Relaxed structures: Fm-3m Li2Se(111) on R-3m RbSmO2(0001)

3 cells of Li2Se(111) on 4 of RbSmO2(0001), with [11-2] along [1-210]; the film is strained by −2.0% and −2.0% in the plane and +0.8% along its normal. The learned potential PET-MAD placed the film on the substrate, for up to three pairs of terminations. DFT then relaxed up to 6 Å on each side of the interface, with the rest of the substrate held and the rest of the film rigid, and the same atoms of each slab alone.

The interface (36 Li, 24 O, 12 Rb, 18 Se and 12 Sm atoms), relaxed in r2SCAN+rVV10:
102
Lattice="-7.1441 0 0 3.572 -6.1869 0 0 0 53.76" pbc="T T F"
Rb -1.916 -3.172 6.872
Rb -3.702 -0.078 6.872
O -0.075 -4.167 8.682
O -1.861 -1.074 8.682
O -3.53 -4.099 8.803
O -5.316 -1.005 8.803
Sm 1.796 -5.149 9.755
Sm 0.011 -2.055 9.755
Sm -1.805 -5.165 9.891
Sm -3.591 -2.072 9.891
O 1.744 -3.116 10.928
O -0.042 -0.023 10.928
O 0.021 -6.173 10.981
O -1.765 -3.08 10.981
Rb -3.572 -4.125 13.013
Rb 0 -4.125 13.013
Rb -5.358 -1.031 13.013
Rb -1.786 -1.031 13.013
O -1.786 -5.156 15.086
O 1.786 -5.156 15.086
O -3.572 -2.062 15.086
O 0 -2.062 15.086
Sm -1.786 -3.094 16.265
Sm 1.786 -3.094 16.265
Sm -3.572 0 16.265
Sm 0 0 16.265
O -3.572 -4.125 17.444
O 0 -4.125 17.444
O -5.358 -1.031 17.444
O -1.786 -1.031 17.444
Rb -1.786 -5.156 19.517
Rb 1.786 -5.156 19.517
Rb -3.572 -2.062 19.517
Rb 0 -2.062 19.517
O -3.611 -0.017 21.547
O -3.531 -6.156 21.617
O -5.318 -3.062 21.616
O -1.829 -3.11 21.553
Sm 0.007 -4.114 22.659
Sm -1.78 -1.019 22.661
Sm -5.379 -1.035 22.834
Sm -3.594 -4.13 22.858
O 1.715 -5.188 23.844
O -0.052 -2.083 23.842
O -1.714 -5.101 23.973
O -3.491 -2.013 23.987
Rb 0.08 -6.138 25.673
Rb -1.604 -3.002 25.691
Li 0.221 -0.585 27.966
Li -3.439 -2.707 28.264
Li 0.235 -4.724 28.408
Se -2.171 -4.742 28.94
Se -2.173 -0.639 28.941
Se 1.368 -2.656 28.958
Li 2.611 -4.771 29.863
Li -0.989 -2.644 29.869
Li -4.598 -0.625 29.866
Li -2.177 -4.739 31.542
Li 1.386 -2.681 31.542
Li -2.187 -0.62 31.542
Se 2.58 -4.744 32.436
Se -0.994 -2.679 32.445
Se -4.564 -0.617 32.441
Li 0.198 -4.742 33.32
Li -3.374 -2.68 33.32
Li 0.198 -0.618 33.32
Li 2.58 -4.742 35.028
Li -0.992 -2.68 35.028
Li -4.564 -0.618 35.028
Se 0.199 -4.742 35.908
Se -3.373 -2.68 35.908
Se 0.199 -0.618 35.908
Li -2.184 -4.742 36.785
Li 1.388 -2.68 36.785
Li -2.184 -0.618 36.785
Li 0.199 -4.742 38.494
Li -3.373 -2.68 38.494
Li 0.199 -0.618 38.494
Se -2.182 -4.742 39.373
Se 1.39 -2.68 39.373
Se -2.182 -0.618 39.373
Li 2.579 -4.742 40.251
Li -0.993 -2.68 40.251
Li -4.565 -0.618 40.251
Li -2.182 -4.742 41.96
Li 1.39 -2.68 41.96
Li -2.182 -0.618 41.96
Se 2.578 -4.744 42.819
Se -0.994 -2.682 42.819
Se -4.566 -0.619 42.819
Li 0.197 -4.745 43.708
Li -3.375 -2.683 43.708
Li 0.197 -0.621 43.708
Li 2.584 -4.741 45.39
Li -0.988 -2.679 45.39
Li -4.56 -0.617 45.39
Se 0.2 -4.746 46.309
Se -3.372 -2.684 46.309
Se 0.2 -0.622 46.309
Li -2.182 -4.745 47.023
Li 1.39 -2.683 47.023
Li -2.182 -0.62 47.023

The strained slab of Fm-3m Li2Se(111) alone (36 Li and 18 Se atoms), relaxed in r2SCAN+rVV10:
54
Lattice="-7.1441 0 0 3.572 -6.1869 0 0 0 32" pbc="T T F"
Li 0.19 -4.733 6.622
Li -3.381 -2.671 6.624
Li 0.191 -0.61 6.624
Se -2.189 -4.736 7.333
Se 1.383 -2.673 7.333
Se -2.19 -0.611 7.333
Li 2.573 -4.739 8.245
Li -0.997 -2.676 8.246
Li -4.569 -0.612 8.249
Li -2.192 -4.731 9.926
Li 1.381 -2.671 9.927
Li -2.192 -0.608 9.929
Se 2.571 -4.736 10.817
Se -1 -2.675 10.816
Se -4.572 -0.612 10.816
Li 0.19 -4.737 11.675
Li -3.382 -2.675 11.675
Li 0.19 -0.613 11.675
Li 2.572 -4.737 13.384
Li -1 -2.675 13.384
Li -4.572 -0.613 13.384
Se 0.191 -4.737 14.263
Se -3.381 -2.675 14.263
Se 0.191 -0.613 14.263
Li -2.192 -4.737 15.141
Li 1.38 -2.675 15.141
Li -2.192 -0.613 15.141
Li 0.191 -4.737 16.849
Li -3.381 -2.675 16.849
Li 0.191 -0.613 16.849
Se -2.19 -4.737 17.729
Se 1.382 -2.675 17.729
Se -2.19 -0.613 17.729
Li 2.571 -4.737 18.606
Li -1.001 -2.675 18.606
Li -4.573 -0.613 18.606
Li -2.19 -4.737 20.315
Li 1.382 -2.675 20.315
Li -2.19 -0.613 20.315
Se 2.57 -4.739 21.175
Se -1.002 -2.677 21.175
Se -4.574 -0.615 21.175
Li 0.189 -4.74 22.063
Li -3.383 -2.678 22.063
Li 0.189 -0.616 22.063
Li 2.576 -4.736 23.745
Li -0.996 -2.674 23.745
Li -4.568 -0.612 23.745
Se 0.192 -4.741 24.664
Se -3.38 -2.679 24.664
Se 0.192 -0.617 24.664
Li -2.19 -4.74 25.378
Li 1.382 -2.678 25.378
Li -2.19 -0.616 25.378
